Relaxed structures: La2Co3NiSi4

In La2Co3NiSi4, one Co atom in 9 (site 1 of 3) was replaced by Al or Zn. All runs used one cell of 30 atoms, in which the atoms and the lattice relaxed.

La2Co3NiSi4 (C222), spin-polarized, relaxed in r2SCAN:
{"group": "C222", "cell": {"a": 5.745, "b": 5.754, "c": 9.835}, "sites": [["Co", "2a", 0, 0, 0], ["Co", "2b", 0, 0.5, 0], ["Co", "2c", 0, 0.5, 0.5], ["La", "4k", 0.25, 0.25, 0.2482], ["Ni", "2d", 0, 0, 0.5], ["Si", "4k", 0.25, 0.25, 0.6129], ["Si", "4k", 0.25, 0.25, 0.8926]]}

La2Co3NiSi4 (C222), spin-polarized, relaxed in PBEsol:
{"group": "C222", "cell": {"a": 5.591, "b": 5.596, "c": 10.02}, "sites": [["Co", "2a", 0, 0, 0], ["Co", "2b", 0, 0.5, 0], ["Co", "2c", 0, 0.5, 0.5], ["La", "4k", 0.25, 0.25, 0.2495], ["Ni", "2d", 0, 0, 0.5], ["Si", "4k", 0.25, 0.25, 0.6143], ["Si", "4k", 0.25, 0.25, 0.8869]]}

La2Co3NiSi4 (C222), spin-polarized, relaxed in HSE06 (doubtful):
{"group": "C222", "cell": {"a": 5.852, "b": 5.858, "c": 9.587}, "sites": [["Co", "2a", 0, 0, 0], ["Co", "2b", 0, 0.5, 0], ["Co", "2c", 0, 0.5, 0.5], ["La", "4k", 0.25, 0.25, 0.2499], ["Ni", "2d", 0, 0, 0.5], ["Si", "4k", 0.25, 0.25, 0.6157], ["Si", "4k", 0.25, 0.25, 0.8872]]}

La2Co3NiSi4 (started in C222), spin-polarized, relaxed in HISS (doubtful):
{"group": "P-4m2", "cell": {"a": 4.18, "c": 9.691}, "sites": [["Co", "1a", 0, 0, 0], ["Co", "1b", 0.5, 0.5, 0], ["Co", "1c", 0.5, 0.5, 0.5], ["La", "2g", 0, 0.5, 0.2526], ["Ni", "1d", 0, 0, 0.5], ["Si", "2g", 0, 0.5, 0.6152], ["Si", "2g", 0, 0.5, 0.8725]]}

Al substituting for Co (site 1 of 3) in La2Co3NiSi4 (C222), 1 in 9, spin-polarized, relaxed in r2SCAN:
{"group": "C222", "cell": {"a": 5.766, "b": 17.261, "c": 9.912}, "sites": [["Al", "2a", 0, 0, 0], ["Co", "2b", 0, 0.5, 0], ["Co", "2c", 0, 0.5, 0.5], ["Co", "4g", 0, 0.164, 0], ["Co", "4g", 0, 0.3326, 0], ["Co", "4h", 0, 0.1664, 0.5], ["La", "4k", 0.25, 0.25, 0.25], ["La", "8l", 0.2493, 0.0844, 0.7471], ["Ni", "2d", 0, 0, 0.5], ["Ni", "4h", 0, 0.3333, 0.5], ["Si", "4k", 0.25, 0.25, 0.6115], ["Si", "4k", 0.25, 0.25, 0.8951], ["Si", "8l", 0.2338, 0.4124, 0.1207], ["Si", "8l", 0.2491, 0.4167, 0.3866]]}

Al substituting for Co (site 1 of 3) in La2Co3NiSi4 (C222), 1 in 9, spin-polarized, relaxed in PBEsol:
{"group": "C222", "cell": {"a": 5.64, "b": 16.984, "c": 9.951}, "sites": [["Al", "2a", 0, 0, 0], ["Co", "2b", 0, 0.5, 0], ["Co", "2c", 0, 0.5, 0.5], ["Co", "4g", 0, 0.1653, 0], ["Co", "4g", 0, 0.3338, 0], ["Co", "4h", 0, 0.1661, 0.5], ["La", "4k", 0.25, 0.25, 0.2506], ["La", "8l", 0.248, 0.0846, 0.7471], ["Ni", "2d", 0, 0, 0.5], ["Ni", "4h", 0, 0.3332, 0.5], ["Si", "4k", 0.25, 0.25, 0.6127], ["Si", "4k", 0.25, 0.25, 0.8909], ["Si", "8l", 0.2351, 0.4126, 0.124], ["Si", "8l", 0.2485, 0.4167, 0.3854]]}

Al substituting for Co (site 1 of 3) in La2Co3NiSi4 (C222), 1 in 9, spin-polarized, relaxed in HSE06 (doubtful):
{"group": "C222", "cell": {"a": 5.857, "b": 17.603, "c": 9.822}, "sites": [["Al", "2a", 0, 0, 0], ["Co", "2b", 0, 0.5, 0], ["Co", "2c", 0, 0.5, 0.5], ["Co", "4g", 0, 0.1631, 0], ["Co", "4g", 0, 0.3328, 0], ["Co", "4h", 0, 0.1678, 0.5], ["La", "4k", 0.25, 0.25, 0.2512], ["La", "8l", 0.2495, 0.0835, 0.7432], ["Ni", "2d", 0, 0, 0.5], ["Ni", "4h", 0, 0.3329, 0.5], ["Si", "4k", 0.25, 0.25, 0.6158], ["Si", "4k", 0.25, 0.25, 0.8795], ["Si", "8l", 0.2376, 0.4138, 0.1318], ["Si", "8l", 0.2491, 0.4162, 0.388]]}

Zn substituting for Co (site 1 of 3) in La2Co3NiSi4 (C222), 1 in 9, spin-polarized, relaxed in r2SCAN:
{"group": "C222", "cell": {"a": 5.772, "b": 17.3, "c": 9.872}, "sites": [["Co", "2b", 0, 0.5, 0], ["Co", "2c", 0, 0.5, 0.5], ["Co", "4g", 0, 0.1648, 0], ["Co", "4g", 0, 0.3327, 0], ["Co", "4h", 0, 0.1665, 0.5], ["La", "4k", 0.25, 0.25, 0.2502], ["La", "8l", 0.2486, 0.0841, 0.7478], ["Ni", "2d", 0, 0, 0.5], ["Ni", "4h", 0, 0.3332, 0.5], ["Si", "4k", 0.25, 0.25, 0.6124], ["Si", "4k", 0.25, 0.25, 0.8939], ["Si", "8l", 0.2358, 0.4123, 0.1208], ["Si", "8l", 0.249, 0.4167, 0.3862], ["Zn", "2a", 0, 0, 0]]}

Zn substituting for Co (site 1 of 3) in La2Co3NiSi4 (C222), 1 in 9, spin-polarized, relaxed in PBEsol:
{"group": "C222", "cell": {"a": 5.649, "b": 17.04, "c": 9.874}, "sites": [["Co", "2b", 0, 0.5, 0], ["Co", "2c", 0, 0.5, 0.5], ["Co", "4g", 0, 0.1677, 0], ["Co", "4g", 0, 0.3335, 0], ["Co", "4h", 0, 0.1659, 0.5], ["La", "4k", 0.25, 0.25, 0.2509], ["La", "8l", 0.2483, 0.0842, 0.7492], ["Ni", "2d", 0, 0, 0.5], ["Ni", "4h", 0, 0.3334, 0.5], ["Si", "4k", 0.25, 0.25, 0.6132], ["Si", "4k", 0.25, 0.25, 0.8884], ["Si", "8l", 0.2393, 0.4131, 0.1203], ["Si", "8l", 0.2486, 0.4168, 0.3846], ["Zn", "2a", 0, 0, 0]]}

Zn substituting for Co (site 1 of 3) in La2Co3NiSi4 (C222), 1 in 9, spin-polarized, relaxed in HSE06 (doubtful):
{"group": "C222", "cell": {"a": 5.848, "b": 17.655, "c": 9.821}, "sites": [["Co", "2b", 0, 0.5, 0], ["Co", "2c", 0, 0.5, 0.5], ["Co", "4g", 0, 0.1633, 0], ["Co", "4g", 0, 0.3324, 0], ["Co", "4h", 0, 0.1674, 0.5], ["La", "4k", 0.25, 0.25, 0.2538], ["La", "8l", 0.249, 0.0832, 0.7432], ["Ni", "2d", 0, 0, 0.5], ["Ni", "4h", 0, 0.333, 0.5], ["Si", "4k", 0.25, 0.25, 0.6156], ["Si", "4k", 0.25, 0.25, 0.8762], ["Si", "8l", 0.2399, 0.4144, 0.132], ["Si", "8l", 0.2481, 0.4166, 0.3873], ["Zn", "2a", 0, 0, 0]]}

Zn substituting for Co (site 1 of 3) in La2Co3NiSi4 (C222), 1 in 9, spin-polarized, relaxed in HISS (doubtful):
{"group": "C222", "cell": {"a": 5.876, "b": 17.695, "c": 9.791}, "sites": [["Co", "2b", 0, 0.5, 0], ["Co", "2c", 0, 0.5, 0.5], ["Co", "4g", 0, 0.1635, 0], ["Co", "4g", 0, 0.3326, 0], ["Co", "4h", 0, 0.1674, 0.5], ["La", "4k", 0.25, 0.25, 0.2534], ["La", "8l", 0.2494, 0.0832, 0.7432], ["Ni", "2d", 0, 0, 0.5], ["Ni", "4h", 0, 0.3336, 0.5], ["Si", "4k", 0.25, 0.25, 0.6158], ["Si", "4k", 0.25, 0.25, 0.8729], ["Si", "8l", 0.242, 0.4148, 0.1345], ["Si", "8l", 0.2487, 0.4166, 0.3863], ["Zn", "2a", 0, 0, 0]]}
